Relaxed point defects in Sn2Ta2O7 (C2/c)

Each is one defect in a periodic cell, named by the atoms that it adds and removes. Nearby atoms may have rearranged, and its site needn't be the most stable one. Unless it was free, the lattice is the bulk crystal's, which may come from another functional.

N in place of one O atom (NO55Sn16Ta16, charge +1), loosely relaxed in r2SCAN+rVV10:
88
Lattice="2.185 0 -10.8696 1.0925 -9.9337 -5.4348 -11.956 -2.4834 0.0023" pbc="T T T"
Ta -7.145 -11.175 -14.954
O -8.92 -11.904 -14.945
Ta 1.264 -8.714 -14.945
O -5.255 -10.425 -14.436
O 0.328 -10.212 -14.084
O -7.757 -9.678 -13.785
O 1.311 -7.718 -13.363
O -6.757 -7.148 -13.055
O -1.218 -6.917 -12.748
Sn -4.913 -11.12 -12.477
Sn -4.959 -6.188 -12.458
Ta 0.713 -6.247 -12.256
Ta -7.709 -8.682 -12.236
O -9.497 -7.955 -12.19
Sn -2.128 -3.706 -12.136
Sn -2.182 -8.583 -11.974
O -5.816 -9.402 -11.698
O -5.823 -4.448 -11.705
O -0.383 -9.646 -11.376
O -0.281 -4.672 -11.391
O -8.307 -10.191 -11.079
O -8.326 -5.226 -11.074
O 0.696 -7.198 -10.669
O 0.671 -2.185 -10.588
O -7.344 -7.755 -10.324
O -7.3 -2.776 -10.346
O -1.841 -3.025 -10.188
O -1.784 -7.945 -10.005
Sn -5.525 -8.709 -9.725
Ta 0.025 -3.814 -9.657
Sn -5.504 -3.745 -9.739
O 1.882 -9.409 -9.568
Ta -8.278 -11.189 -9.526
Ta 0.114 -8.667 -9.464
Ta -8.272 -6.208 -9.517
O 1.825 -4.329 -9.401
Sn -2.565 -1.281 -9.3
Sn -2.69 -6.242 -9.212
O -6.375 -10.458 -8.994
O -6.386 -5.491 -9.006
O -0.814 -10.213 -8.651
O -0.854 -5.289 -8.676
O -8.867 -9.682 -8.365
O -8.829 -4.694 -8.359
O 0.203 -7.705 -7.913
O -0.488 -2.778 -7.916
O -7.866 -7.151 -7.629
O -7.803 -2.175 -7.623
N -1.849 -2.359 -7.548
O -2.303 -6.935 -7.265
Sn -6.061 -11.165 -7.033
Sn -6.045 -6.204 -7.045
O -10.542 -3.017 -6.854
Ta -8.809 -8.686 -6.807
O -10.585 -7.95 -6.789
Ta -0.391 -6.201 -6.755
Ta -8.748 -3.712 -6.802
Ta -0.384 -1.097 -6.674
Sn -3.188 -8.668 -6.512
Sn -3.126 -3.807 -6.528
O -6.905 -9.411 -6.29
O -6.881 -4.453 -6.27
O -1.369 -9.632 -5.94
O -1.341 -4.708 -5.889
O -9.391 -10.181 -5.638
O -9.383 -5.212 -5.646
O -0.319 -7.204 -5.214
O -0.291 -2.194 -5.193
O -8.39 -7.741 -4.913
O -8.396 -2.78 -4.903
O -2.825 -7.954 -4.566
O -2.794 -2.945 -4.62
Sn -6.576 -8.692 -4.334
Sn -6.578 -3.736 -4.306
O -11.121 -6.924 -4.06
Ta -9.34 -6.21 -4.091
Ta -0.93 -3.707 -4.042
Sn -3.707 -6.214 -3.85
Sn -3.706 -1.229 -3.857
O -7.443 -5.48 -3.554
O -1.904 -5.239 -3.212
O -9.936 -4.708 -2.922
O -0.912 -2.742 -2.461
O -8.968 -2.18 -2.193
O -3.403 -1.956 -1.899
Ta -9.903 -3.717 -1.366
Ta -1.504 -1.231 -1.325
O 0.266 -0.521 -1.347

N in place of one O atom (NO55Sn16Ta16, charge +3), loosely relaxed in r2SCAN+rVV10:
88
Lattice="2.185 0 -10.8696 1.0925 -9.9337 -5.4348 -11.956 -2.4834 0.0023" pbc="T T T"
Ta -7.221 -11.269 -14.874
O 2.97 -9.5 -14.906
Ta 1.221 -8.699 -14.894
O -5.298 -10.529 -14.453
O 0.253 -10.204 -14.069
O -7.797 -9.695 -13.827
O 1.299 -7.691 -13.351
O -6.747 -7.175 -13.113
O -1.201 -6.858 -12.716
Sn -4.948 -11.159 -12.471
Sn -5.001 -6.185 -12.462
Ta -7.723 -8.671 -12.29
O -9.473 -7.886 -12.267
Ta 0.721 -6.132 -12.287
Sn -2.048 -8.637 -12.022
Sn -2.004 -3.657 -11.979
O -5.835 -9.397 -11.747
O -6.19 -4.674 -11.604
O -0.227 -9.6 -11.416
O -0.139 -4.558 -11.4
O -8.325 -10.125 -11.1
O -9.253 -5.101 -10.896
N 1.485 -2.443 -10.865
O 0.765 -7.088 -10.669
O -7.315 -7.619 -10.415
O -7.461 -2.905 -10.351
O -1.743 -7.947 -10.055
O -1.435 -2.796 -10.125
Sn -5.47 -8.655 -9.82
Sn -5.594 -3.796 -9.761
Ta -8.239 -11.117 -9.559
Ta 0.202 -8.574 -9.603
O -10.009 -11.852 -9.527
O -10.003 -7.05 -9.383
Ta 0.165 -3.839 -9.432
Sn -2.686 -6.29 -9.252
Sn -2.589 -1.26 -9.277
Ta -8.236 -6.412 -9.177
O -6.353 -10.377 -9.025
O -6.357 -5.532 -8.91
O -0.795 -10.192 -8.783
O -0.844 -5.267 -8.653
O -8.828 -9.679 -8.331
O -8.807 -4.727 -8.347
O 0.166 -7.712 -7.963
O 0.272 -2.679 -8.008
O -7.854 -2.21 -7.623
O -7.847 -7.217 -7.521
O -2.319 -6.989 -7.29
O -2.258 -2.017 -7.337
Sn -5.94 -11.061 -7.07
Sn -5.938 -6.125 -6.923
Ta -0.428 -6.25 -6.761
O 1.35 -5.534 -6.756
Ta -8.815 -3.735 -6.758
O -10.568 -2.993 -6.778
Ta -0.397 -1.215 -6.793
Ta -8.876 -8.837 -6.676
Sn -3.159 -3.736 -6.598
Sn -3.208 -8.701 -6.5
O -6.925 -9.448 -6.235
O -6.884 -4.434 -6.226
O -1.368 -4.7 -5.958
O -1.372 -9.745 -5.895
O -9.443 -10.323 -5.638
O -9.397 -5.227 -5.636
O -0.361 -7.25 -5.216
O -0.368 -2.229 -5.244
O -8.449 -7.784 -4.888
O -8.398 -2.742 -4.925
O -2.854 -7.977 -4.564
O -2.88 -3.016 -4.641
Sn -6.632 -8.749 -4.269
Sn -6.606 -3.704 -4.27
Ta -9.375 -6.225 -4.073
O 0.806 -4.456 -4.089
Ta -0.955 -3.724 -4.111
Sn -3.783 -1.299 -3.942
Sn -3.73 -6.217 -3.826
O -7.508 -5.427 -3.531
O -1.913 -5.248 -3.251
O -10.031 -4.753 -2.867
O -0.957 -2.724 -2.536
O -8.887 -2.191 -2.233
O -3.4 -1.919 -1.945
Ta -1.537 -1.058 -1.638
Ta -9.906 -3.568 -1.459
O 0.242 -0.43 -1.439

N in place of one O atom (NO55Sn16Ta16, atomic moments summing to 0.7 μB), loosely relaxed in r2SCAN+rVV10:
88
Lattice="2.185 0 -10.8696 1.0925 -9.9337 -5.4348 -11.956 -2.4834 0.0023" pbc="T T T"
O -8.941 -11.898 -14.944
Ta -7.166 -11.187 -14.949
Ta 1.235 -8.697 -14.94
O -5.258 -10.452 -14.424
O 0.276 -10.209 -14.122
O -7.753 -9.685 -13.781
O 1.28 -7.696 -13.384
O -6.758 -7.157 -13.054
O -1.219 -6.925 -12.749
Sn -4.946 -11.159 -12.471
Sn -4.95 -6.19 -12.462
Ta -7.711 -8.684 -12.23
O -9.489 -7.966 -12.215
Ta 0.688 -6.198 -12.231
Sn -2.104 -8.648 -11.999
Sn -2.084 -3.7 -12.011
O -5.806 -9.428 -11.7
O -5.807 -4.448 -11.7
O -0.308 -9.648 -11.406
O -0.276 -4.669 -11.393
O -8.306 -10.184 -11.065
O -8.3 -5.221 -11.062
O 0.717 -7.209 -10.68
O 0.725 -2.229 -10.665
O -7.304 -7.751 -10.336
O -7.303 -2.781 -10.339
O -1.781 -2.995 -10.061
O -1.772 -7.964 -10.033
Sn -5.494 -8.715 -9.74
Sn -5.499 -3.745 -9.738
Ta -8.267 -11.189 -9.515
O 1.906 -9.412 -9.516
Ta 0.129 -8.69 -9.496
Ta -8.256 -6.219 -9.51
O 1.906 -4.434 -9.49
Ta 0.125 -3.742 -9.525
Sn -2.636 -6.225 -9.267
Sn -2.637 -1.232 -9.341
O -6.366 -10.451 -8.991
O -6.363 -5.487 -8.985
O -0.818 -10.229 -8.679
O -0.823 -5.266 -8.683
O -8.852 -4.716 -8.351
O -8.855 -9.685 -8.349
O 0.082 -2.727 -7.956
O 0.172 -7.697 -7.949
O -7.857 -7.156 -7.623
O -7.837 -2.19 -7.621
N -2.329 -2.034 -7.357
O -2.312 -6.932 -7.309
Sn -6.045 -11.162 -7.031
Sn -6.04 -6.193 -7.018
Ta -8.81 -8.684 -6.798
O -10.589 -7.967 -6.79
Ta -0.418 -6.185 -6.78
Ta -8.807 -3.717 -6.796
O -10.567 -2.99 -6.815
Ta -0.4 -1.208 -6.769
Sn -3.177 -8.674 -6.549
Sn -3.26 -3.775 -6.501
O -6.907 -9.422 -6.271
O -6.906 -4.458 -6.263
O -1.353 -9.623 -5.966
O -1.38 -4.667 -5.954
O -9.395 -10.181 -5.627
O -9.401 -5.218 -5.632
O -0.359 -7.19 -5.235
O -0.351 -2.22 -5.221
O -8.394 -7.746 -4.905
O -8.402 -2.782 -4.902
O -2.846 -7.948 -4.6
O -2.866 -3.002 -4.566
Sn -6.578 -8.713 -4.314
Sn -6.591 -3.745 -4.309
O -11.133 -6.933 -4.073
Ta -9.353 -6.224 -4.082
Ta -0.955 -3.722 -4.069
Sn -3.718 -6.215 -3.845
Sn -3.726 -1.249 -3.828
O -7.453 -5.484 -3.553
O -1.905 -5.261 -3.238
O -9.939 -4.723 -2.911
O -0.912 -2.73 -2.511
O -8.949 -2.19 -2.189
O -3.403 -1.952 -1.87
Ta -9.9 -3.719 -1.361
O -11.676 -3.001 -1.355
Ta -1.502 -1.226 -1.347

N in place of one O atom (NO55Sn16Ta16, charge +2, atomic moments summing to 0.7 μB), loosely relaxed in r2SCAN+rVV10:
88
Lattice="2.185 0 -10.8696 1.0925 -9.9337 -5.4348 -11.956 -2.4834 0.0023" pbc="T T T"
Ta -7.203 -11.225 -14.893
O 2.988 -9.458 -14.922
Ta 1.227 -8.696 -14.919
O -5.284 -10.485 -14.444
O 0.263 -10.198 -14.07
O -7.792 -9.682 -13.808
O 1.289 -7.698 -13.373
O -6.757 -7.181 -13.113
O -1.217 -6.908 -12.733
Sn -4.943 -11.141 -12.465
Sn -5.015 -6.197 -12.452
Ta -7.736 -8.667 -12.266
Ta 0.693 -6.173 -12.26
O 2.46 -5.441 -12.255
Sn -2.065 -8.674 -12.011
Sn -2.035 -3.678 -11.966
O -5.837 -9.399 -11.72
O -6.195 -4.692 -11.577
O -0.259 -9.647 -11.396
O -0.208 -4.627 -11.397
O -8.319 -10.129 -11.07
O -9.143 -5.121 -10.89
N 1.494 -2.42 -10.845
O 0.741 -7.167 -10.684
O -7.3 -7.603 -10.424
O -7.414 -2.851 -10.341
O -1.41 -2.761 -10.156
O -1.753 -7.983 -10.042
Sn -5.484 -8.667 -9.786
Sn -5.568 -3.774 -9.766
Ta 0.179 -8.655 -9.561
O -10.013 -11.883 -9.522
Ta -8.251 -11.135 -9.533
Ta 0.209 -3.788 -9.48
O -9.993 -7.065 -9.395
Ta -8.26 -6.308 -9.302
Sn -2.633 -6.262 -9.287
Sn -2.573 -1.243 -9.286
O -6.363 -10.398 -8.993
O -6.366 -5.488 -8.921
O -0.773 -10.234 -8.712
O -0.807 -5.245 -8.681
O -8.84 -9.689 -8.321
O -8.82 -4.702 -8.31
O 0.178 -7.7 -7.975
O 0.277 -2.685 -8.01
O -7.88 -7.17 -7.601
O -7.85 -2.18 -7.616
O -2.255 -2.025 -7.356
O -2.31 -6.972 -7.324
Sn -5.995 -11.089 -7.037
Sn -6.01 -6.152 -6.948
Ta -0.421 -6.23 -6.792
O 1.354 -5.503 -6.765
O -10.577 -2.976 -6.77
Ta -0.39 -1.233 -6.796
Ta -8.858 -8.762 -6.715
Ta -8.812 -3.699 -6.748
Sn -3.175 -3.73 -6.602
Sn -3.191 -8.697 -6.539
O -6.912 -9.405 -6.252
O -6.894 -4.431 -6.222
O -1.382 -4.704 -5.981
O -1.391 -9.763 -5.891
O -9.416 -10.245 -5.623
O -9.407 -5.195 -5.616
O -0.369 -7.248 -5.252
O -0.36 -2.258 -5.261
O -8.419 -7.738 -4.91
O -8.385 -2.738 -4.9
O -2.855 -7.976 -4.596
O -2.869 -3.018 -4.647
Sn -6.617 -8.713 -4.279
Sn -6.59 -3.715 -4.266
Ta -9.384 -6.21 -4.07
O 0.812 -4.472 -4.099
Ta -0.962 -3.756 -4.116
Sn -3.719 -1.275 -3.917
Sn -3.737 -6.233 -3.836
O -7.513 -5.42 -3.514
O -1.924 -5.272 -3.257
O -10.039 -4.758 -2.855
O -0.945 -2.743 -2.571
O -8.935 -2.213 -2.198
O -3.393 -1.97 -1.941
Ta -1.522 -1.174 -1.505
Ta -9.95 -3.614 -1.409
O 0.229 -0.42 -1.437

N in place of one O atom (NO125Sn36Ta36, charge -1), loosely relaxed in r2SCAN+rVV10:
198
Lattice="0 14.9005 0 13.0486 7.4503 -5.4371 -9.771 7.4503 -10.8672" pbc="T T T"
O 3.002 20.386 -14.951
O 3.002 25.354 -14.951
O 3 15.416 -14.95
Ta 1.221 16.129 -14.942
Ta 1.222 21.1 -14.94
Ta 1.223 26.067 -14.943
O 0.26 14.6 -14.119
O 0.267 19.564 -14.122
O 0.268 24.534 -14.123
O 4.194 17.637 -13.794
O 4.195 22.603 -13.801
O 4.188 27.569 -13.797
O 1.259 12.164 -13.39
O 1.26 17.127 -13.389
O 1.26 22.098 -13.388
O 5.175 15.195 -13.064
O 5.187 20.168 -13.068
O 5.189 25.131 -13.07
O -1.23 12.93 -12.75
O -1.226 17.894 -12.752
O -1.223 22.873 -12.753
Sn -4.959 13.681 -12.481
Sn -4.956 18.645 -12.475
Sn -4.946 23.61 -12.479
Ta 0.666 13.665 -12.221
Ta 4.221 13.663 -12.239
O 2.447 14.38 -12.234
Ta 0.675 18.633 -12.224
Ta 4.23 18.638 -12.239
O 2.452 19.348 -12.239
Ta 0.673 23.606 -12.221
Ta 4.231 23.601 -12.245
O 2.454 24.316 -12.241
Sn -2.095 11.186 -11.983
Sn -2.094 16.159 -11.99
Sn -2.085 21.127 -12.002
O -5.82 10.442 -11.712
O 6.119 12.926 -11.713
O -5.824 15.418 -11.717
O 6.128 17.908 -11.714
O -5.82 20.384 -11.714
O 6.133 22.868 -11.719
O -0.273 10.244 -11.41
O -0.287 15.198 -11.398
O -0.28 20.159 -11.417
O -8.306 9.677 -11.07
O 3.637 12.162 -11.079
O -8.307 14.646 -11.078
O 3.641 17.13 -11.081
O -8.306 19.614 -11.074
O 3.642 22.098 -11.087
O 0.714 12.673 -10.671
O 0.713 17.634 -10.67
O 0.716 22.606 -10.673
O 4.632 19.571 -10.351
O 4.634 24.534 -10.353
O -7.31 12.115 -10.345
O 4.635 14.6 -10.348
O -7.314 17.085 -10.349
O -7.312 22.051 -10.343
O -1.767 11.916 -10.035
O -1.775 16.871 -10.031
O -1.765 21.813 -10.049
Sn 6.447 13.631 -9.753
Sn -5.503 16.122 -9.756
Sn 6.44 18.618 -9.752
Sn -5.499 21.09 -9.75
Sn 6.443 23.569 -9.753
Sn -5.495 11.14 -9.749
Ta -8.27 8.679 -9.514
O 1.903 10.451 -9.526
Ta 0.124 11.161 -9.495
Ta 3.676 11.16 -9.523
Ta -8.268 13.646 -9.524
O 1.903 15.419 -9.515
Ta 0.124 16.137 -9.5
Ta 3.68 16.131 -9.527
Ta -8.269 18.615 -9.518
O 1.898 20.375 -9.535
Ta 0.117 21.108 -9.503
Ta 3.663 21.107 -9.525
Sn -2.677 8.655 -9.266
Sn 9.315 11.163 -9.273
Sn -2.64 13.64 -9.266
Sn 9.328 16.108 -9.282
Sn -2.638 18.611 -9.268
Sn 9.314 21.094 -9.27
O -6.369 9.407 -8.985
O 5.579 11.891 -8.998
O -6.369 14.384 -8.999
O 5.581 16.87 -9.003
O -6.369 19.353 -8.996
O 5.58 21.829 -9.007
O -0.832 9.652 -8.711
O -0.833 14.608 -8.676
O -0.827 19.562 -8.679
O 3.093 12.674 -8.366
O 3.094 17.633 -8.362
O 3.081 22.599 -8.372
O 0.187 7.176 -7.951
O 0.172 12.173 -7.948
O 0.169 17.132 -7.95
O 4.065 10.232 -7.636
O 4.093 15.2 -7.633
O 4.081 20.164 -7.637
N -2.392 7.993 -7.302
O 9.637 10.444 -7.308
O -2.317 12.931 -7.307
O 9.63 15.428 -7.304
O -2.316 17.89 -7.313
O 9.633 20.389 -7.308
Sn -6.063 8.703 -7.014
Sn 5.879 11.173 -7.038
Sn -6.05 13.679 -7.037
Sn 5.904 16.165 -7.043
Sn -6.039 18.651 -7.032
Sn 5.888 21.14 -7.038
Ta -0.573 8.647 -6.804
Ta 3.05 8.717 -6.817
O 1.312 9.389 -6.841
Ta 11.539 11.182 -6.792
Ta -0.419 13.665 -6.782
Ta 3.133 13.668 -6.811
O 1.359 14.388 -6.799
Ta 11.539 16.147 -6.794
Ta -0.428 18.645 -6.781
Ta 3.131 18.635 -6.81
O 1.356 19.347 -6.797
Ta 11.542 21.117 -6.793
Sn -3.224 6.25 -6.566
Sn 8.771 8.707 -6.559
Sn 8.776 13.677 -6.56
Sn -3.187 16.16 -6.551
Sn 8.775 18.642 -6.561
Sn -3.18 11.184 -6.543
O 5.018 7.966 -6.295
O 5.034 12.929 -6.288
O 5.035 17.901 -6.287
O 10.582 7.748 -5.967
O 10.585 12.715 -5.965
O -1.378 15.2 -5.962
O 10.586 17.685 -5.968
O -1.379 5.252 -5.949
O -1.353 10.283 -5.947
O 2.533 7.193 -5.645
O 2.547 12.169 -5.645
O 2.55 17.13 -5.644
O -0.411 7.706 -5.207
O 11.576 10.183 -5.235
O -0.368 12.694 -5.214
O 11.575 15.155 -5.233
O -0.377 17.632 -5.233
O 11.578 20.123 -5.235
O 3.525 9.632 -4.926
O 3.549 14.602 -4.916
O 3.542 19.567 -4.918
O 9.088 9.413 -4.597
O -2.866 11.91 -4.58
O 9.09 14.38 -4.596
O -2.865 16.871 -4.593
O 9.09 19.348 -4.599
O -2.892 6.886 -4.545
Sn 5.341 8.665 -4.351
Sn 5.36 13.635 -4.331
Sn 5.355 18.611 -4.327
O 0.806 5.478 -4.073
Ta -0.978 6.2 -4.073
Ta 2.578 6.196 -4.095
O 0.816 10.454 -4.069
Ta -0.96 11.168 -4.076
Ta 2.589 11.166 -4.094
O 0.814 15.419 -4.078
Ta -0.964 16.135 -4.071
Ta 2.592 16.132 -4.089
Sn 8.222 6.185 -3.842
Sn 8.226 11.153 -3.844
Sn 8.229 16.124 -3.846
O 4.483 6.93 -3.572
O 4.493 11.897 -3.57
O 4.491 16.871 -3.572
O -1.918 4.65 -3.236
O -1.913 9.634 -3.245
O -1.923 14.605 -3.243
O 2.002 7.7 -2.926
O 2.01 12.671 -2.923
O 2.008 17.634 -2.923
O -0.92 2.223 -2.511
O -0.935 7.186 -2.503
O -0.928 12.169 -2.514
O 3.001 5.261 -2.196
O 3.004 10.231 -2.2
O 3.005 15.198 -2.197
Ta 2.049 3.731 -1.367
O 0.271 4.441 -1.356
Ta 2.046 8.701 -1.375
O 0.269 9.414 -1.361
Ta 2.049 13.669 -1.37
O 0.271 14.383 -1.36
